Relaxed structures from a DFT study of Cu at the Σ5 (210)[001] symmetric tilt grain boundary in fcc Rh

They can include metastable forms and reference structures, such as a clean host or a free molecule. Learned potentials proposed many of the starting structures, and made any amorphous part.

A bicrystal and its third vector (CuRh149), relaxed in r2SCAN:
150
Lattice="9.5015 -4.2492 -0.0028 0 8.4984 0.0055 0 0.017 26.2144" pbc="T T T"
Rh 6.652 -1.633 1.141
Rh 0.95 2.618 1.147
Rh 4.75 2.616 1.146
Rh 8.551 2.615 1.147
Rh 2.85 6.864 1.147
Rh 8.553 -3.364 1.78
Rh 2.848 0.886 1.786
Rh 6.651 0.885 1.786
Rh 0.95 5.134 1.794
Rh 4.751 5.134 1.786
Rh 4.751 -0.814 2.689
Rh 8.551 -0.816 2.695
Rh 2.851 3.433 2.698
Rh 6.652 3.435 2.694
Rh 0.95 7.681 2.695
Rh 6.65 -2.535 3.573
Rh 0.95 1.711 3.575
Rh 4.751 1.715 3.579
Rh 8.551 1.713 3.579
Rh 2.85 5.962 3.579
Rh 2.85 0.032 4.376
Rh 6.651 0.031 4.378
Rh 0.95 4.278 4.389
Rh 4.75 4.28 4.378
Rh 8.552 4.282 4.377
Rh 4.749 -1.672 5.239
Rh 8.55 -1.673 5.246
Rh 2.85 2.576 5.249
Rh 6.652 2.577 5.244
Rh 0.95 6.827 5.248
Rh 0.951 0.883 6.132
Rh 4.749 0.884 6.124
Rh 8.55 0.879 6.13
Rh 2.852 5.129 6.13
Rh 6.654 5.133 6.123
Rh 2.849 -0.803 6.903
Rh 6.644 -0.803 6.911
Rh 0.95 3.443 6.918
Rh 4.758 3.447 6.917
Rh 8.553 3.446 6.909
Rh 8.555 -2.501 7.796
Rh 2.848 1.748 7.801
Rh 6.655 1.748 7.787
Rh 0.951 5.998 7.796
Rh 4.748 5.997 7.787
Rh 4.749 0.045 8.654
Rh 8.55 0.041 8.668
Rh 0.95 0.053 8.677
Rh 2.851 4.29 8.668
Rh 6.653 4.295 8.653
Rh 6.645 -1.644 9.451
Rh 0.95 2.613 9.465
Rh 4.757 2.605 9.456
Rh 8.553 2.614 9.455
Rh 2.849 6.863 9.455
Rh 6.648 0.89 10.337
Rh 4.754 5.139 10.337
Rh 8.554 -3.367 10.351
Rh 2.848 0.883 10.357
Rh 0.95 5.125 10.353
Rh 4.747 -0.811 11.245
Rh 8.533 -0.81 11.239
Rh 2.869 3.439 11.242
Rh 0.95 7.677 11.23
Rh 6.655 3.438 11.25
Cu 0.95 1.755 11.836
Rh 6.658 -2.532 11.879
Rh 4.744 1.717 11.885
Rh 8.547 1.719 11.887
Rh 2.856 5.967 11.887
Rh 2.851 0.013 13.077
Rh 6.644 0.012 13.07
Rh 0.952 4.247 13.071
Rh 4.76 4.262 13.076
Rh 8.552 4.263 13.083
Rh 6.647 -2.566 14.243
Rh 0.949 1.673 14.197
Rh 4.753 1.683 14.248
Rh 8.554 1.68 14.248
Rh 2.846 5.929 14.248
Rh 4.749 -0.842 14.879
Rh 8.555 -0.843 14.863
Rh 2.848 3.407 14.866
Rh 6.654 3.408 14.885
Rh 0.951 7.662 14.87
Rh 8.562 -3.391 15.769
Rh 2.839 0.858 15.774
Rh 6.65 0.86 15.795
Rh 0.95 5.105 15.796
Rh 4.751 5.11 15.795
Rh 6.648 -1.667 16.669
Rh 0.95 2.572 16.655
Rh 4.753 2.582 16.674
Rh 8.553 2.58 16.678
Rh 2.848 6.829 16.678
Rh 0.95 0.013 17.462
Rh 4.745 0.015 17.463
Rh 8.551 0.008 17.462
Rh 2.851 4.257 17.464
Rh 6.657 4.264 17.469
Rh 8.552 -2.533 18.33
Rh 2.849 1.716 18.336
Rh 6.652 1.716 18.342
Rh 0.95 5.964 18.344
Rh 4.75 5.966 18.342
Rh 2.85 -0.838 19.218
Rh 6.649 -0.838 19.216
Rh 0.95 3.408 19.208
Rh 4.752 3.411 19.221
Rh 8.552 3.411 19.223
Rh 0.95 0.847 20.002
Rh 4.75 0.848 20.002
Rh 8.552 0.846 20
Rh 2.851 5.095 20
Rh 6.653 5.097 20.002
Rh 4.751 -1.704 20.882
Rh 8.553 -1.704 20.882
Rh 2.85 2.545 20.885
Rh 6.651 2.545 20.888
Rh 0.95 6.794 20.887
Rh 2.849 -0.001 21.752
Rh 6.65 -0.001 21.751
Rh 0.95 4.247 21.752
Rh 4.751 4.248 21.757
Rh 8.552 4.248 21.758
Rh 6.652 -2.568 22.545
Rh 0.95 1.682 22.549
Rh 8.552 1.681 22.549
Rh 2.851 5.93 22.55
Rh 4.75 1.682 22.55
Rh 4.751 -0.843 23.434
Rh 8.552 -0.844 23.433
Rh 2.851 3.405 23.436
Rh 6.652 3.406 23.439
Rh 0.95 7.655 23.439
Rh 8.552 -3.388 24.34
Rh 2.849 0.861 24.345
Rh 6.651 0.861 24.345
Rh 0.95 5.11 24.345
Rh 4.751 5.11 24.345
Rh 6.653 -1.674 24.986
Rh 0.95 2.577 24.992
Rh 4.749 2.576 24.992
Rh 8.551 2.574 24.992
Rh 2.85 6.823 24.992
Rh 0.95 0.047 26.178
Rh 4.751 0.049 26.181
Rh 8.552 0.048 26.179
Rh 2.849 4.297 26.179
Rh 6.651 4.298 26.181

A bicrystal and its third vector (CuRh59), relaxed in r2SCAN:
60
Lattice="5.7009 -4.2492 0.0051 1.9003 4.2492 -0.0029 0.0076 -0.0216 26.1557" pbc="T T T"
Rh 2.849 -1.596 1.153
Rh 6.65 -1.595 1.156
Rh 4.751 -3.336 1.79
Rh 2.85 0.914 1.784
Rh 4.75 -0.786 2.7
Rh 2.85 3.465 2.699
Rh 0.947 1.746 3.574
Rh 4.753 1.746 3.575
Rh 2.849 0.067 4.381
Rh 6.652 0.063 4.384
Rh 2.849 2.611 5.248
Rh 4.751 -1.639 5.251
Rh 0.95 0.915 6.129
Rh 4.75 0.921 6.12
Rh 2.86 -0.768 6.918
Rh 6.643 -0.767 6.924
Rh 4.756 -2.474 7.802
Rh 2.846 1.787 7.789
Rh 0.945 0.084 8.675
Rh 4.756 0.073 8.653
Rh 2.844 -1.596 9.452
Rh 6.658 -1.615 9.461
Rh 2.858 0.921 10.345
Rh 4.746 -3.353 10.36
Rh 4.734 -0.78 11.238
Rh 2.864 3.477 11.226
Cu 0.945 1.787 11.816
Rh 4.75 1.773 11.87
Rh 6.663 -0.08 13.06
Rh 2.868 -0.036 13.085
Rh 0.966 1.564 14.161
Rh 4.774 1.56 14.217
Rh 4.772 -0.946 14.826
Rh 2.864 3.308 14.804
Rh 4.781 -3.502 15.733
Rh 2.856 0.753 15.736
Rh 2.867 -1.779 16.627
Rh 6.668 -1.788 16.612
Rh 0.966 -0.105 17.416
Rh 4.768 -0.101 17.415
Rh 4.769 -2.646 18.288
Rh 2.867 1.601 18.289
Rh 2.868 -0.954 19.17
Rh 6.668 -0.957 19.162
Rh 0.964 0.73 19.943
Rh 4.769 0.731 19.945
Rh 4.768 -1.818 20.839
Rh 2.867 2.433 20.835
Rh 2.867 -0.116 21.707
Rh 6.667 -0.117 21.706
Rh 0.966 1.566 22.492
Rh 4.768 1.566 22.492
Rh 4.767 -0.954 23.39
Rh 2.865 3.296 23.386
Rh 4.766 -3.5 24.293
Rh 2.867 0.749 24.292
Rh 2.867 -1.797 24.943
Rh 6.667 -1.796 24.946
Rh 0.964 -0.032 26.129
Rh 4.766 -0.028 26.132

A bicrystal and its third vector (CuRh29), relaxed in r2SCAN:
30
Lattice="3.8006 0 0 -1.9003 4.2492 -0.0066 0.0002 -0.0406 26.0679" pbc="T T T"
Rh 0.95 2.681 1.156
Rh 2.85 0.937 1.789
Rh -0.951 3.492 2.698
Rh 0.949 1.773 3.575
Rh 2.85 0.092 4.394
Rh -0.951 2.64 5.246
Rh 0.95 0.946 6.124
Rh 0.95 3.512 6.933
Rh 2.85 1.81 7.792
Rh 0.949 0.103 8.67
Rh 0.949 2.667 9.459
Rh 2.85 0.928 10.345
Rh -0.951 3.518 11.217
Cu 0.95 1.813 11.786
Rh 0.949 4.141 13.027
Rh 0.949 1.511 14.104
Rh -0.951 3.257 14.721
Rh 2.849 0.694 15.646
Rh 0.949 2.406 16.532
Rh -0.951 4.089 17.325
Rh 2.849 1.544 18.203
Rh 0.949 3.234 19.074
Rh 0.949 0.669 19.859
Rh -0.951 2.373 20.75
Rh 0.949 4.072 21.619
Rh 0.949 1.507 22.407
Rh -0.951 3.236 23.301
Rh 2.849 0.693 24.206
Rh 0.949 2.393 24.859
Rh -0.951 4.181 26.043
